Relaxed structures from a DFT study of Ru at the Σ11 (113)[1-10] symmetric tilt grain boundary in fcc Ir

They can include metastable forms and reference structures, such as a clean host or a free molecule. Learned potentials proposed many of the starting structures, and made any amorphous part.

A slab (Ir153Ru), relaxed in r2SCAN with the first 21 atoms held:
154
Lattice="9.5158 -4.5086 0 0 9.0173 0 0 0 37.1" pbc="T T F"
Ir 2.036 0.199 17.839
Ir 4.755 0.199 17.839
Ir 7.474 0.199 17.839
Ir 0.677 4.708 17.839
Ir 3.396 4.707 17.839
Ir 6.114 4.707 17.839
Ir 8.833 4.707 17.839
Ir 7.474 -2.278 19.133
Ir 0.677 2.231 19.133
Ir 3.396 2.231 19.133
Ir 6.114 2.231 19.133
Ir 8.833 2.231 19.133
Ir 2.036 6.739 19.133
Ir 4.755 6.739 19.133
Ir 2.036 0.206 20.416
Ir 4.755 0.206 20.416
Ir 7.474 0.206 20.416
Ir 0.677 4.715 20.416
Ir 3.396 4.715 20.416
Ir 6.114 4.715 20.416
Ir 8.833 4.715 20.416
Ir 4.75 -2.197 6.497
Ir 7.472 -2.202 6.498
Ir 0.676 2.302 6.497
Ir 3.395 2.305 6.497
Ir 6.114 2.302 6.497
Ir 8.835 2.307 6.498
Ir 2.04 6.821 6.497
Ir 0.67 -0.18 7.388
Ir 3.393 -0.171 7.384
Ir 6.115 -0.181 7.389
Ir 8.832 -0.183 7.394
Ir 2.037 4.322 7.407
Ir 4.748 4.322 7.408
Ir 7.469 4.325 7.394
Ir 6.11 -2.699 8.667
Ir 8.832 -2.696 8.669
Ir 2.04 1.823 8.673
Ir 4.75 1.823 8.673
Ir 7.474 1.813 8.669
Ir 0.679 6.318 8.667
Ir 3.395 6.309 8.67
Ir 2.041 -0.616 9.793
Ir 4.752 -0.616 9.793
Ir 7.469 -0.616 9.794
Ir 0.689 3.892 9.795
Ru 3.397 3.898 9.795
Ir 6.104 3.893 9.795
Ir 8.84 3.892 9.794
Ir 7.471 -3.076 10.944
Ir 0.677 1.434 10.943
Ir 3.394 1.44 10.941
Ir 6.111 1.434 10.943
Ir 8.833 1.433 10.944
Ir 2.04 5.932 10.939
Ir 4.748 5.932 10.939
Ir 3.394 -1.033 12.099
Ir 6.114 -1.023 12.1
Ir 8.834 -1.027 12.098
Ir 2.042 3.483 12.088
Ir 4.746 3.482 12.088
Ir 7.47 3.482 12.098
Ir 0.675 7.994 12.1
Ir 8.833 -3.483 13.275
Ir 2.037 1.026 13.275
Ir 4.754 1.026 13.275
Ir 7.474 1.025 13.275
Ir 0.678 5.532 13.275
Ir 3.395 5.533 13.275
Ir 6.113 5.532 13.274
Ir 4.754 -1.438 14.425
Ir 7.473 -1.439 14.424
Ir 0.673 3.07 14.43
Ir 3.395 3.072 14.423
Ir 6.117 3.07 14.43
Ir 8.833 3.07 14.424
Ir 2.036 7.579 14.424
Ir 0.676 0.617 15.578
Ir 3.395 0.618 15.577
Ir 6.113 0.617 15.578
Ir 8.832 0.617 15.578
Ir 2.035 5.125 15.578
Ir 4.754 5.125 15.578
Ir 7.473 5.126 15.578
Ir 6.115 -1.842 16.788
Ir 8.834 -1.842 16.789
Ir 2.038 2.667 16.787
Ir 4.755 2.667 16.787
Ir 7.475 2.666 16.789
Ir 0.678 7.176 16.787
Ir 3.397 7.176 16.788
Ir 6.114 -1.836 21.468
Ir 8.833 -1.837 21.468
Ir 2.036 2.672 21.468
Ir 4.755 2.672 21.468
Ir 7.473 2.672 21.468
Ir 0.677 7.181 21.468
Ir 3.395 7.181 21.468
Ir 0.676 0.623 22.69
Ir 3.395 0.623 22.691
Ir 6.114 0.623 22.69
Ir 8.833 0.623 22.69
Ir 2.036 5.132 22.691
Ir 4.755 5.132 22.691
Ir 7.473 5.131 22.69
Ir 4.755 -1.432 23.816
Ir 7.474 -1.433 23.815
Ir 0.677 3.076 23.815
Ir 3.396 3.076 23.815
Ir 6.114 3.076 23.815
Ir 8.833 3.076 23.815
Ir 2.036 7.585 23.816
Ir 8.833 -3.48 25.004
Ir 2.036 1.028 25.004
Ir 4.755 1.028 25.004
Ir 7.474 1.028 25.004
Ir 0.677 5.537 25.004
Ir 3.396 5.537 25.005
Ir 6.114 5.537 25.005
Ir 3.394 -1.022 26.151
Ir 6.113 -1.022 26.151
Ir 8.832 -1.022 26.151
Ir 2.035 3.487 26.151
Ir 4.754 3.487 26.151
Ir 7.472 3.487 26.151
Ir 0.675 7.995 26.151
Ir 7.474 -3.069 27.312
Ir 0.677 1.439 27.312
Ir 3.396 1.439 27.312
Ir 6.115 1.439 27.312
Ir 8.833 1.439 27.312
Ir 2.036 5.948 27.312
Ir 4.755 5.948 27.312
Ir 2.036 -0.64 28.427
Ir 4.755 -0.64 28.427
Ir 7.474 -0.64 28.427
Ir 0.677 3.868 28.427
Ir 3.396 3.868 28.427
Ir 6.115 3.868 28.427
Ir 8.833 3.868 28.427
Ir 6.112 -2.631 29.716
Ir 8.831 -2.631 29.716
Ir 2.034 1.878 29.716
Ir 4.753 1.878 29.716
Ir 7.472 1.878 29.716
Ir 0.675 6.386 29.716
Ir 3.393 6.386 29.716
Ir 0.677 -0.147 30.603
Ir 3.396 -0.147 30.603
Ir 6.114 -0.147 30.603
Ir 8.833 -0.147 30.603
Ir 2.036 4.362 30.603
Ir 4.755 4.362 30.603
Ir 7.474 4.362 30.603

A slab (Ir153Ru), relaxed in r2SCAN with the first 21 atoms held:
154
Lattice="9.5158 -4.5086 0 0 9.0173 0 0 0 37.1" pbc="T T F"
Ir 2.036 0.199 17.839
Ir 4.755 0.199 17.839
Ir 7.474 0.199 17.839
Ir 0.677 4.708 17.839
Ir 3.396 4.707 17.839
Ir 6.114 4.707 17.839
Ir 8.833 4.707 17.839
Ir 7.474 -2.278 19.133
Ir 0.677 2.231 19.133
Ir 3.396 2.231 19.133
Ir 6.114 2.231 19.133
Ir 8.833 2.231 19.133
Ir 2.036 6.739 19.133
Ir 4.755 6.739 19.133
Ir 2.036 0.206 20.416
Ir 4.755 0.206 20.416
Ir 7.474 0.206 20.416
Ir 0.677 4.715 20.416
Ir 3.396 4.715 20.416
Ir 6.114 4.715 20.416
Ir 8.833 4.715 20.416
Ir 4.755 -2.197 6.494
Ir 7.474 -2.197 6.494
Ir 0.677 2.311 6.494
Ir 3.395 2.311 6.494
Ir 6.114 2.311 6.494
Ir 8.833 2.311 6.494
Ir 2.036 6.82 6.494
Ir 0.674 -0.175 7.39
Ir 3.393 -0.175 7.39
Ir 6.112 -0.175 7.39
Ir 8.831 -0.175 7.39
Ir 2.033 4.333 7.39
Ir 4.752 4.333 7.39
Ir 7.471 4.333 7.39
Ir 6.114 -2.692 8.667
Ir 8.833 -2.692 8.667
Ir 2.036 1.816 8.667
Ir 4.755 1.817 8.667
Ir 7.473 1.817 8.667
Ir 0.676 6.325 8.667
Ir 3.395 6.325 8.667
Ir 2.037 -0.613 9.793
Ir 4.756 -0.613 9.793
Ir 7.475 -0.613 9.793
Ir 0.678 3.896 9.793
Ir 3.397 3.896 9.793
Ir 6.116 3.896 9.793
Ir 8.835 3.896 9.793
Ir 7.473 -3.073 10.944
Ir 0.676 1.436 10.944
Ir 3.394 1.436 10.944
Ir 6.113 1.436 10.944
Ir 8.832 1.436 10.944
Ir 2.035 5.944 10.944
Ir 4.754 5.944 10.944
Ir 3.395 -1.024 12.099
Ir 6.114 -1.024 12.099
Ir 8.832 -1.024 12.099
Ir 2.035 3.485 12.099
Ir 4.754 3.485 12.099
Ir 7.473 3.485 12.099
Ir 0.676 7.993 12.099
Ir 8.833 -3.482 13.276
Ir 2.036 1.027 13.276
Ir 4.755 1.027 13.276
Ir 7.474 1.027 13.276
Ir 0.677 5.535 13.276
Ir 3.396 5.535 13.276
Ir 6.114 5.535 13.276
Ir 4.754 -1.436 14.425
Ir 7.473 -1.436 14.425
Ir 0.676 3.072 14.425
Ir 3.395 3.072 14.425
Ir 6.114 3.072 14.425
Ir 8.832 3.072 14.425
Ir 2.036 7.581 14.425
Ir 0.676 0.619 15.579
Ir 3.395 0.619 15.579
Ir 6.113 0.619 15.579
Ir 8.832 0.619 15.579
Ir 2.035 5.127 15.579
Ir 4.754 5.127 15.579
Ir 7.473 5.127 15.579
Ir 6.115 -1.841 16.787
Ir 8.834 -1.841 16.788
Ir 2.037 2.668 16.787
Ir 4.756 2.667 16.787
Ir 7.475 2.668 16.788
Ir 0.678 7.177 16.787
Ir 3.397 7.176 16.788
Ir 6.114 -1.836 21.468
Ir 8.833 -1.836 21.468
Ir 2.037 2.672 21.467
Ir 4.754 2.672 21.468
Ir 7.473 2.673 21.468
Ir 0.676 7.181 21.467
Ir 3.395 7.181 21.467
Ir 0.677 0.624 22.69
Ir 3.396 0.625 22.691
Ir 6.114 0.624 22.69
Ir 8.833 0.625 22.69
Ir 2.036 5.132 22.69
Ir 4.755 5.133 22.69
Ir 7.474 5.133 22.69
Ir 4.754 -1.431 23.814
Ir 7.474 -1.431 23.815
Ir 0.674 3.077 23.81
Ir 3.396 3.079 23.817
Ir 6.117 3.077 23.81
Ir 8.834 3.077 23.815
Ir 2.037 7.586 23.814
Ir 8.833 -3.477 25.004
Ir 2.038 1.032 25.005
Ir 4.753 1.032 25.005
Ir 7.474 1.032 25.004
Ir 0.678 5.539 25.005
Ir 3.396 5.537 25.004
Ir 6.113 5.538 25.005
Ir 3.394 -1.024 26.146
Ir 6.113 -1.017 26.148
Ir 0.675 8 26.148
Ir 8.833 -1.019 26.151
Ir 2.041 3.491 26.155
Ir 4.747 3.491 26.155
Ir 7.471 3.49 26.151
Ir 7.473 -3.067 27.311
Ir 0.679 1.444 27.31
Ir 6.113 1.444 27.31
Ir 8.835 1.442 27.311
Ir 3.396 1.464 27.32
Ir 2.043 5.942 27.314
Ir 4.75 5.942 27.314
Ir 2.041 -0.638 28.422
Ir 4.751 -0.638 28.422
Ir 7.467 -0.638 28.424
Ir 0.691 3.872 28.423
Ru 3.396 3.875 28.432
Ir 6.101 3.872 28.423
Ir 8.84 3.871 28.424
Ir 6.11 -2.63 29.709
Ir 8.833 -2.628 29.711
Ir 2.04 1.885 29.705
Ir 4.748 1.885 29.704
Ir 7.47 1.88 29.711
Ir 0.678 6.387 29.709
Ir 3.394 6.381 29.697
Ir 0.68 -0.144 30.6
Ir 3.396 -0.138 30.601
Ir 6.112 -0.144 30.6
Ir 8.831 -0.144 30.593
Ir 2.045 4.362 30.593
Ir 4.747 4.362 30.593
Ir 7.477 4.364 30.594

A slab (Ir153Ru), relaxed in r2SCAN with the first 21 atoms held:
154
Lattice="9.5158 -4.5086 0 0 9.0173 0 0 0 37.1" pbc="T T F"
Ir 2.036 0.199 17.839
Ir 4.755 0.199 17.839
Ir 7.474 0.199 17.839
Ir 0.677 4.708 17.839
Ir 3.396 4.707 17.839
Ir 6.114 4.707 17.839
Ir 8.833 4.707 17.839
Ir 7.474 -2.278 19.133
Ir 0.677 2.231 19.133
Ir 3.396 2.231 19.133
Ir 6.114 2.231 19.133
Ir 8.833 2.231 19.133
Ir 2.036 6.739 19.133
Ir 4.755 6.739 19.133
Ir 2.036 0.206 20.416
Ir 4.755 0.206 20.416
Ir 7.474 0.206 20.416
Ir 0.677 4.715 20.416
Ir 3.396 4.715 20.416
Ir 6.114 4.715 20.416
Ir 8.833 4.715 20.416
Ir 4.755 -2.202 6.492
Ir 7.474 -2.202 6.492
Ir 0.677 2.306 6.492
Ir 3.395 2.306 6.492
Ir 6.114 2.306 6.492
Ir 8.833 2.306 6.492
Ir 2.036 6.815 6.492
Ir 0.674 -0.181 7.388
Ir 3.393 -0.181 7.388
Ir 6.112 -0.18 7.388
Ir 8.831 -0.181 7.388
Ir 2.034 4.328 7.388
Ir 4.752 4.328 7.388
Ir 7.471 4.328 7.388
Ir 6.114 -2.696 8.665
Ir 8.833 -2.697 8.665
Ir 2.036 1.812 8.665
Ir 4.755 1.812 8.665
Ir 7.473 1.812 8.665
Ir 0.676 6.321 8.665
Ir 3.395 6.321 8.665
Ir 2.037 -0.617 9.791
Ir 4.756 -0.617 9.791
Ir 7.475 -0.617 9.791
Ir 0.678 3.892 9.791
Ir 3.397 3.892 9.791
Ir 6.116 3.892 9.791
Ir 8.834 3.892 9.791
Ir 7.473 -3.076 10.942
Ir 0.675 1.432 10.942
Ir 3.394 1.432 10.942
Ir 6.113 1.432 10.942
Ir 8.832 1.432 10.942
Ir 2.035 5.941 10.942
Ir 4.754 5.941 10.942
Ir 3.395 -1.027 12.097
Ir 6.114 -1.027 12.097
Ir 8.832 -1.027 12.097
Ir 2.035 3.482 12.097
Ir 4.754 3.482 12.097
Ir 7.473 3.482 12.097
Ir 0.676 7.99 12.097
Ir 8.833 -3.484 13.275
Ir 2.036 1.024 13.275
Ir 4.755 1.024 13.275
Ir 7.474 1.024 13.275
Ir 0.677 5.533 13.275
Ir 3.396 5.533 13.275
Ir 6.114 5.533 13.275
Ir 4.754 -1.438 14.424
Ir 7.473 -1.438 14.424
Ir 0.676 3.071 14.425
Ir 3.395 3.071 14.424
Ir 6.114 3.071 14.424
Ir 8.832 3.07 14.424
Ir 2.035 7.579 14.424
Ir 0.676 0.617 15.578
Ir 3.394 0.617 15.578
Ir 6.113 0.617 15.578
Ir 8.832 0.617 15.578
Ir 2.035 5.126 15.578
Ir 4.754 5.126 15.578
Ir 7.473 5.126 15.578
Ir 6.115 -1.841 16.787
Ir 8.834 -1.842 16.787
Ir 2.037 2.667 16.787
Ir 4.756 2.667 16.787
Ir 7.475 2.667 16.787
Ir 0.678 7.176 16.787
Ir 3.397 7.176 16.787
Ir 6.113 -1.837 21.468
Ir 8.833 -1.837 21.469
Ir 2.036 2.671 21.469
Ir 4.755 2.671 21.469
Ir 7.474 2.672 21.467
Ir 0.677 7.181 21.468
Ir 3.395 7.181 21.469
Ir 0.677 0.623 22.692
Ir 3.395 0.623 22.692
Ir 6.117 0.622 22.687
Ir 8.833 0.622 22.689
Ir 2.036 5.132 22.69
Ir 4.755 5.131 22.69
Ir 7.472 5.131 22.687
Ir 4.755 -1.432 23.816
Ir 7.474 -1.433 23.816
Ir 0.677 3.076 23.817
Ir 3.396 3.076 23.817
Ir 6.115 3.075 23.816
Ir 8.834 3.076 23.816
Ir 2.037 7.586 23.817
Ir 8.832 -3.481 25
Ir 2.036 1.03 25.009
Ir 4.756 1.027 25
Ir 7.473 1.027 25.003
Ir 0.676 5.537 25.004
Ir 3.396 5.537 25.004
Ir 6.115 5.535 25.003
Ir 3.394 -1.02 26.152
Ir 6.113 -1.022 26.151
Ir 8.832 -1.024 26.151
Ir 2.035 3.488 26.152
Ir 4.753 3.484 26.152
Ir 7.473 3.487 26.151
Ir 0.675 7.997 26.152
Ir 7.477 -3.071 27.313
Ir 0.683 1.445 27.329
Ir 3.39 1.445 27.329
Ir 6.113 1.437 27.312
Ir 8.829 1.441 27.309
Ir 2.037 5.947 27.307
Ir 4.76 5.95 27.309
Ir 2.036 -0.641 28.433
Ir 4.756 -0.642 28.431
Ir 7.473 -0.641 28.428
Ir 0.678 3.867 28.43
Ir 3.395 3.867 28.43
Ir 6.116 3.867 28.429
Ir 8.833 3.866 28.431
Ir 6.106 -2.633 29.717
Ir 8.838 -2.636 29.711
Ru 2.035 1.854 29.665
Ir 4.746 1.872 29.71
Ir 7.478 1.876 29.718
Ir 0.675 6.376 29.695
Ir 3.394 6.376 29.695
Ir 8.839 -0.155 30.606
Ir 0.686 -0.139 30.604
Ir 3.387 -0.14 30.604
Ir 6.116 -0.144 30.605
Ir 2.036 4.351 30.602
Ir 4.75 4.353 30.605
Ir 7.473 4.364 30.605
